Relaxed surfaces of Si2N2O (Cmc21)

Miller indices refer to the conventional cell with roughly a = 8.9 Å, b = 5.5 Å, c = 4.8 Å. A slab's termination, or an adsorbate's site, needn't be the most stable one. Unless it was free, the lattice is the bulk crystal's, which may come from another functional.

A (110) slab (12 N, 6 O and 12 Si atoms), relaxed in r2SCAN+rVV10:
30
Lattice="4.8447 0 0 0 5.2126 0 0 0 26.225" pbc="T T F"
N 0.63 3.481 6.902
Si 3.969 3.836 7.307
O 3.381 0.102 7.421
N 3.022 2.67 8.044
Si 1.327 2.897 8.297
Si 3.777 1.219 8.575
N 0.613 1.395 8.856
O 1.145 3.971 9.545
Si 1.36 0.308 9.984
N 3.04 0.707 10.041
N 0.616 0.516 11.526
Si 3.786 0.89 11.587
O 3.513 2.408 12.095
N 3.038 5.004 12.689
Si 1.361 0.013 13.001
Si 3.783 3.546 13.224
N 0.615 3.768 13.536
O 1.091 1.151 14.13
Si 1.363 2.669 14.638
N 3.039 3.044 14.699
N 0.618 2.852 16.184
Si 3.782 3.251 16.241
O 3.567 4.801 16.68
N 3.035 2.164 17.369
Si 1.354 2.34 17.65
Si 3.749 0.662 17.928
N 0.6 0.889 18.181
O 0.959 3.457 18.804
Si 1.547 4.936 18.918
N 3.052 0.079 19.323

A (010) slab (16 N, 8 O and 16 Si atoms), relaxed in r2SCAN+rVV10:
40
Lattice="4.8447 0 0 0 8.868 0 0 0 23.3139" pbc="T T F"
O 0.949 0 6.833
N 3.041 1.895 6.832
N 3.041 6.973 6.832
Si 1.548 1.46 7.203
Si 1.548 7.408 7.203
O 3.684 4.434 7.739
Si 3.755 2.832 8.018
Si 3.755 6.036 8.018
N 0.579 2.371 8.24
N 0.579 6.497 8.24
N 3.027 2.538 9.601
N 3.027 6.33 9.601
Si 1.349 2.864 9.736
Si 1.349 6.004 9.736
O 1.032 4.434 9.985
O 3.508 0 10.471
Si 3.766 1.575 10.819
Si 3.766 7.293 10.819
N 0.6 1.929 10.974
N 0.6 6.939 10.974
N 3.023 1.929 12.34
N 3.023 6.939 12.34
Si 1.344 1.575 12.495
Si 1.344 7.293 12.495
O 1.086 0 12.843
O 3.454 4.434 13.329
Si 3.771 2.864 13.578
Si 3.771 6.004 13.578
N 0.604 2.538 13.713
N 0.604 6.33 13.713
N 3.001 2.371 15.074
N 3.001 6.497 15.074
Si 1.332 2.832 15.296
Si 1.332 6.036 15.296
O 1.262 4.434 15.575
Si 3.971 1.46 16.111
Si 3.971 7.408 16.111
O 3.371 0 16.481
N 0.619 1.895 16.482
N 0.619 6.973 16.482

A (100) slab (12 N, 6 O and 12 Si atoms), relaxed in r2SCAN+rVV10:
30
Lattice="4.8447 0 0 0 5.4813 0 0 0 27.022" pbc="T T F"
O 1.05 4.307 6.788
Si 1.324 4.646 8.24
N 0.626 0.749 8.8
Si 3.83 0.792 8.76
N 3.009 4.851 8.821
N 3.023 2.138 9.3
N 0.634 3.521 9.454
Si 1.35 2.005 9.723
Si 3.809 3.63 9.727
O 1.169 1.563 11.28
O 3.484 3.895 11.301
Si 1.383 1.913 12.85
Si 3.792 3.569 12.863
N 3.051 2.057 13.235
N 0.627 3.425 13.204
N 0.629 0.684 13.787
N 3.049 4.796 13.818
Si 3.805 0.828 14.172
Si 1.37 4.652 14.159
O 3.591 1.178 15.742
O 1.062 4.327 15.721
Si 3.772 0.736 17.299
Si 1.387 4.592 17.295
N 3.056 4.701 17.568
N 0.6 0.602 17.722
N 3.048 1.992 18.222
N 0.586 3.371 18.201
Si 1.408 1.949 18.262
Si 3.747 3.576 18.782
O 3.472 3.915 20.234

A (221) slab (20 N, 10 O and 20 Si atoms), relaxed in r2SCAN+rVV10 with the first 20 atoms held:
50
Lattice="5.2126 0 0 2.3307 10.7529 0 0 0 24.61" pbc="T T F"
Si 3.997 3.686 10.441
Si 4.872 0.89 10.667
Si 6.655 8.764 11.061
Si 2.318 5.968 11.287
N 4.493 2.374 11.448
N 3.773 5.061 11.449
O 5.139 8.299 11.413
N 2.542 7.613 11.732
N 7.035 10.301 11.733
O 1.176 5.24 12.184
Si 3.997 8.052 12.542
Si 4.872 5.255 12.767
Si 4.325 2.377 13.162
Si 2.318 10.333 13.387
O 2.808 1.912 13.514
N 4.493 6.739 13.549
N 3.773 9.427 13.55
N 5.423 1.226 13.833
N 4.704 3.913 13.834
O 6.388 9.606 14.285
O 7.252 10.249 7.094
Si 1.198 0.026 7.348
O 2.874 7.39 7.399
N 1.726 1.523 7.515
Si 4.379 7.83 7.529
N 5.546 6.756 7.551
N 4.648 9.518 7.604
Si 6.186 10.031 8.359
Si 1.636 7.204 8.48
Si 2.294 1.604 9.1
Si 1.41 4.386 9.097
O 5.111 3.915 9.244
N 3.755 0.684 9.314
N 6.759 8.73 9.307
N 2.554 3.252 9.569
N 1.878 5.928 9.6
O 1.175 0.903 10.072
Si 1.69 1.589 14.741
Si 4.932 9.597 15.003
Si 4.066 6.897 15.232
O 2.446 7.151 15.224
Si 5.054 3.975 15.515
N 2.163 0.303 15.674
N 1.323 3.103 15.691
N 5.044 5.621 15.84
N 5.111 8.07 15.915
Si 6.389 6.657 16.181
O 3.844 3.337 16.429
Si 2.408 4.071 16.573
N 2.108 5.549 17.141
